Relaxed structures from a DFT study of interstitial Pt at the extrinsic stacking fault on (111) in Si (Fd-3m)

They can include metastable forms, forms that only their symmetry keeps from distorting, and reference structures, such as a clean host or a free molecule. Many lattices were held, and may come from another functional. Learned potentials proposed many of the starting structures, and made any amorphous part.

A periodic cell with the fault and a point defect at one site (1 Pt and 240 Si atoms), relaxed in r2SCAN:
241
Lattice="11.54 -6.6626 0 0 13.3252 0 0 0 31.4439" pbc="T T T"
Si 5.727 3.307 -0.003
Pt 2.931 1.69 1.141
Si 5.783 -3.328 2.34
Si 9.599 -3.328 2.349
Si 0.04 0.023 2.326
Si 7.734 0.024 2.33
Si 9.634 3.35 2.34
Si 0.009 6.672 2.34
Si 3.887 6.686 2.33
Si 7.718 6.669 2.34
Si 1.917 9.977 2.349
Si 3.903 -0.105 2.413
Si 5.8 3.349 2.367
Si 1.861 3.432 2.413
Si 11.518 -4.421 3.148
Si 5.852 -1.117 3.139
Si 9.635 -1.107 3.129
Si 7.722 2.238 3.132
Si 11.535 2.221 3.132
Si 1.959 5.626 3.139
Si 5.799 5.569 3.132
Si 9.65 5.572 3.119
Si 3.858 8.898 3.129
Si 7.691 8.88 3.132
Si 1.931 12.185 3.148
Si 3.916 2.263 3.253
Si 11.523 -4.44 5.498
Si 5.786 -1.112 5.493
Si 9.618 -1.11 5.486
Si 7.693 2.223 5.488
Si 11.535 2.219 5.489
Si 1.93 5.566 5.493
Si 5.772 5.551 5.488
Si 9.622 5.556 5.479
Si 3.847 8.884 5.486
Si 7.689 8.88 5.489
Si 1.916 12.199 5.499
Si 3.825 2.208 5.562
Si 3.854 -2.22 6.269
Si 7.701 -2.227 6.28
Si 1.894 1.094 6.286
Si 5.776 1.106 6.285
Si 9.614 1.109 6.274
Si 0.004 4.448 6.269
Si 3.846 4.449 6.285
Si 7.699 4.445 6.268
Si 11.532 4.436 6.281
Si 1.922 7.783 6.28
Si 5.767 7.771 6.274
Si 9.608 7.77 6.281
Si 3.851 -2.22 8.625
Si 7.699 -2.223 8.633
Si 1.917 1.107 8.638
Si 5.778 1.109 8.637
Si 9.617 1.11 8.629
Si 0.003 4.445 8.625
Si 3.849 4.449 8.637
Si 7.696 4.444 8.624
Si 11.537 4.44 8.634
Si 1.924 7.779 8.633
Si 5.77 7.774 8.629
Si 9.613 7.772 8.634
Si 5.773 -3.331 9.412
Si 9.622 -3.331 9.413
Si 3.848 0.001 9.41
Si 7.698 -0.002 9.418
Si 1.925 3.333 9.41
Si 5.774 3.334 9.411
Si 9.615 3.33 9.414
Si 0.002 6.665 9.412
Si 3.847 6.668 9.418
Si 7.691 6.662 9.414
Si 11.535 6.66 9.419
Si 1.926 9.999 9.413
Si 5.77 -3.331 11.763
Si 9.619 -3.331 11.764
Si 3.847 0 11.763
Si 7.695 -0.001 11.768
Si 1.923 3.332 11.763
Si 5.772 3.333 11.763
Si 9.615 3.331 11.765
Si 0 6.663 11.763
Si 3.846 6.665 11.768
Si 7.692 6.662 11.765
Si 11.538 6.661 11.768
Si 1.924 9.996 11.764
Si 7.694 -4.441 12.549
Si 3.848 2.222 12.548
Si 0.001 8.884 12.549
Si 1.923 -1.109 12.551
Si 5.77 -1.11 12.55
Si 9.619 -1.111 12.552
Si 0.001 2.221 12.551
Si 7.693 2.22 12.552
Si 1.923 5.553 12.55
Si 5.769 5.553 12.552
Si 9.615 5.551 12.553
Si 3.847 8.886 12.552
Si 7.693 -4.441 14.922
Si 1.923 -1.11 14.923
Si 5.77 -1.11 14.923
Si 9.617 -1.11 14.923
Si 0 2.221 14.923
Si 3.847 2.221 14.92
Si 7.693 2.221 14.923
Si 1.923 5.552 14.923
Si 5.77 5.552 14.923
Si 9.616 5.552 14.924
Si 0 8.884 14.922
Si 3.847 8.884 14.923
Si 5.77 -3.331 15.708
Si 9.617 -3.331 15.709
Si 0 0 15.708
Si 3.846 0.001 15.708
Si 7.693 0 15.708
Si 1.923 3.331 15.708
Si 5.769 3.331 15.708
Si 9.617 3.331 15.708
Si 0 6.663 15.708
Si 3.846 6.663 15.708
Si 7.692 6.663 15.708
Si 1.923 9.994 15.709
Si 5.77 -3.331 18.058
Si 9.617 -3.331 18.058
Si 0 0.001 18.058
Si 3.846 0.001 18.058
Si 7.693 0.001 18.057
Si 1.923 3.331 18.058
Si 5.77 3.332 18.058
Si 9.617 3.331 18.058
Si 0 6.663 18.058
Si 3.846 6.663 18.057
Si 7.693 6.664 18.058
Si 1.923 9.994 18.058
Si 9.616 -5.552 18.842
Si 3.847 -2.22 18.843
Si 7.692 -2.22 18.842
Si 1.923 1.111 18.845
Si 5.769 1.111 18.843
Si 9.616 1.11 18.844
Si 0 4.442 18.843
Si 3.846 4.442 18.843
Si 7.694 4.443 18.841
Si 1.923 7.773 18.842
Si 5.769 7.773 18.844
Si 0 11.105 18.842
Si 9.617 -5.551 21.214
Si 3.847 -2.22 21.215
Si 7.691 -2.22 21.214
Si 1.922 1.11 21.218
Si 5.769 1.111 21.214
Si 9.616 1.111 21.216
Si 0 4.442 21.215
Si 3.846 4.441 21.214
Si 7.695 4.443 21.213
Si 1.923 7.772 21.214
Si 5.769 7.773 21.216
Si 0.001 11.105 21.214
Si 11.538 -6.663 22.003
Si 5.77 -3.331 22.002
Si 9.615 -3.329 21.999
Si 3.847 0 22.004
Si 7.691 0.001 22.001
Si 1.923 3.332 22.004
Si 5.772 3.333 21.998
Si 9.618 3.333 22
Si 0 6.663 22.002
Si 3.846 6.661 22.001
Si 7.695 6.664 22
Si 1.924 9.992 21.999
Si 9.613 -3.328 24.349
Si 5.775 3.335 24.348
Si 1.924 9.99 24.349
Si 3.846 0 24.356
Si 7.688 0.001 24.353
Si 11.538 0.001 24.354
Si 1.922 3.331 24.356
Si 9.619 3.333 24.352
Si 3.845 6.658 24.353
Si 7.696 6.665 24.352
Si 11.537 6.661 24.355
Si 5.769 9.993 24.354
Si 7.694 -4.44 25.137
Si 11.533 -4.44 25.13
Si 5.767 -1.113 25.14
Si 9.611 -1.107 25.133
Si 3.853 2.225 25.13
Si 7.697 2.224 25.132
Si 1.92 5.552 25.141
Si 5.774 5.555 25.132
Si 9.614 5.551 25.142
Si 0.001 8.884 25.137
Si 3.846 8.878 25.133
Si 1.921 12.209 25.13
Si 7.698 -4.439 27.492
Si 11.536 -4.438 27.482
Si 5.768 -1.116 27.496
Si 9.61 -1.103 27.485
Si 3.875 2.238 27.481
Si 7.704 2.226 27.484
Si 9.612 5.55 27.498
Si 1.917 5.553 27.496
Si 5.779 5.559 27.484
Si 0.005 8.887 27.491
Si 3.85 8.874 27.485
Si 1.925 12.21 27.482
Si 1.946 1.124 28.212
Si 9.618 -5.554 28.278
Si 7.694 -2.22 28.28
Si 11.525 -2.218 28.27
Si 5.789 1.11 28.265
Si 9.623 1.116 28.277
Si 7.689 4.44 28.288
Si 3.856 4.459 28.265
Si 1.924 7.774 28.279
Si 5.777 7.776 28.277
Si -0.001 11.107 28.278
Si 3.841 11.091 28.27
Si 1.855 1.072 30.523
Si 7.676 -2.222 30.636
Si 11.453 -2.21 30.624
Si 5.796 1.087 30.615
Si 9.622 1.117 30.633
Si 7.659 4.423 30.648
Si 11.512 4.429 30.634
Si 3.839 4.475 30.615
Si 1.913 7.759 30.636
Si 5.777 7.775 30.633
Si 9.591 7.756 30.634
Si 3.812 11.023 30.624
Si 3.913 -0.11 31.346
Si 1.861 3.443 31.347
Si 9.576 -3.355 31.437
Si 7.715 -0.002 31.417
Si 11.529 0 31.427
Si 9.594 3.328 31.427
Si 7.678 6.645 31.427
Si 11.513 6.648 31.403
Si 3.855 6.682 31.417
Si 1.882 9.97 31.437
Si 5.764 9.985 31.427
